Relaxed structures: BaZr0.5Ti0.5O3/BaZrO3 on La0.5Bi0.5LuO3(001)

Each layer is strained to the substrate's lattice, and an alloy is one ordered cell. In a superlattice, the layers' middles were held while the interfaces relaxed.

Bulk BaZr0.5Ti0.5O3, strained in its (001) plane, started from a⁻a⁻c⁻ tilts (BaZr0.5Ti0.5O3), relaxed in r2SCAN:
{"group": "I4/mmm", "cell": {"a": 5.899, "c": 8.1}, "sites": [["Ba", "4d", 0, 0.5, 0.25], ["O", "4e", 0, 0, 0.2582], ["O", "8h", 0.2434, 0.2434, 0.5], ["Ti", "2b", 0, 0, 0.5], ["Zr", "2a", 0, 0, 0]]}

Bulk BaZrO3, strained in its (001) plane, started from a⁻a⁻c⁺ tilts (BaZrO3), relaxed in r2SCAN:
{"group": "Pnma", "cell": {"a": 5.899, "b": 8.444, "c": 5.899}, "sites": [["Ba", "4c", 0, 0.75, 0.4996], ["O", "4c", 0, 0.75, 0.986], ["O", "8d", 0.2499, 0.0072, 0.7499], ["Zr", "4a", 0, 0, 0]]}

Bulk BaZrO3, strained in its (001) plane, started from a⁻a⁻c⁻ tilts (BaZrO3), relaxed in r2SCAN:
{"group": "I4/mcm", "cell": {"a": 5.899, "c": 8.453}, "sites": [["Ba", "4b", 0, 0.5, 0.25], ["O", "4a", 0, 0, 0.25], ["O", "8h", 0.232, 0.268, 0], ["Zr", "4c", 0, 0, 0]]}

A superlattice of the two layers (24 Ba, 72 O, 5 Ti and 19 Zr atoms), relaxed in r2SCAN:
120
Lattice="5.899 0 0 0 5.899 0 0.0019 -0.0002 49.7455" pbc="T T T"
O 2.954 2.949 2.022
O 0.002 0 2.095
Ba 2.946 0.002 2.06
Ba 5.895 2.951 2.06
Ti 5.897 0.001 4.049
O 1.439 1.431 4.062
O 4.469 1.438 4.062
Zr 2.948 2.95 4.078
O 1.431 4.46 4.062
O 4.46 4.47 4.062
O 5.899 0 6.014
Ba 2.95 0 6.089
Ba 0 2.95 6.09
O 2.951 2.95 6.16
Zr 0.001 0 8.099
O 1.515 1.514 8.099
O 4.386 1.514 8.1
Ti 2.95 2.95 8.099
O 1.515 4.385 8.099
O 4.386 4.385 8.1
Ba 2.95 0 10.124
Ba 0.001 2.949 10.124
O 2.949 2.95 10.058
O 0.002 0 10.191
Ti 0.001 0 12.149
O 1.437 1.435 12.15
O 4.465 1.436 12.148
Zr 2.951 2.949 12.149
O 4.464 4.464 12.148
O 1.436 4.463 12.15
O 5.899 0 14.107
Ba 2.951 0 14.174
Ba 0.001 2.95 14.174
O 2.952 2.949 14.241
Zr 0.001 0 16.204
O 1.515 1.514 16.199
O 4.386 1.513 16.2
Ti 2.951 2.949 16.195
O 1.516 4.385 16.199
O 4.387 4.385 16.2
Ba 2.951 0 18.221
Ba 0.002 2.949 18.221
O 2.951 2.949 18.151
O 0.002 0 18.296
Zr 2.951 2.949 20.24
Ti 0.002 -0.001 20.272
O 1.44 1.429 20.257
O 4.471 1.437 20.257
O 1.432 4.46 20.257
O 4.463 4.468 20.257
O 0.002 5.898 22.233
Ba 0.002 2.948 22.266
O 2.951 2.949 22.305
Ba 2.951 5.898 22.266
O 4.358 1.403 24.394
O 1.405 1.542 24.394
Zr 2.952 2.949 24.408
O 4.498 4.355 24.395
O 1.545 4.495 24.395
Zr 0.002 5.898 24.381
O 0.002 -0.001 26.494
Ba 0.002 2.949 26.496
O 2.951 2.949 26.509
Ba 2.951 5.898 26.496
Zr 0.002 -0.001 28.61
O 1.576 1.375 28.614
O 4.526 1.573 28.614
Zr 2.951 2.949 28.619
O 1.377 4.325 28.614
O 4.327 4.523 28.614
O 0.002 0 30.726
Ba 2.951 0 30.726
Ba 0.002 2.949 30.726
O 2.951 2.949 30.729
Zr 0.002 0 32.84
O 4.32 1.368 32.84
O 1.37 1.581 32.84
Zr 2.951 2.949 32.84
O 4.533 4.318 32.84
O 1.583 4.531 32.84
O 0.002 0 34.953
Ba 2.951 0 34.953
Ba 0.002 2.949 34.953
O 2.952 2.949 34.953
Zr 0.002 0 37.066
O 1.583 1.368 37.066
O 4.533 1.581 37.066
Zr 2.951 2.949 37.066
O 1.37 4.318 37.066
O 4.32 4.531 37.066
O 0.002 0 39.179
Ba 2.951 0 39.179
Ba 0.002 2.949 39.179
O 2.951 2.949 39.179
Zr 0.002 0 41.283
O 4.323 1.373 41.282
O 1.374 1.578 41.282
Zr 2.951 2.95 41.28
O 4.528 4.322 41.282
O 1.579 4.527 41.282
O 0.002 0 43.387
Ba 2.95 0 43.386
O 2.952 2.95 43.383
Ba 5.9 2.95 43.386
Zr 5.9 0.001 45.493
O 1.575 1.376 45.489
O 4.525 1.573 45.489
Zr 2.95 2.95 45.483
O 1.378 4.326 45.489
O 4.329 4.523 45.489
O 0.005 0 47.599
Ba 2.948 0.002 47.597
O 2.955 2.949 47.583
Ba 5.897 2.952 47.597
Zr 5.898 0.001 49.704
O 4.37 1.413 49.688
O 1.418 1.532 49.689
Zr 2.949 2.951 49.674
O 4.493 4.362 49.689
O 1.539 4.488 49.689
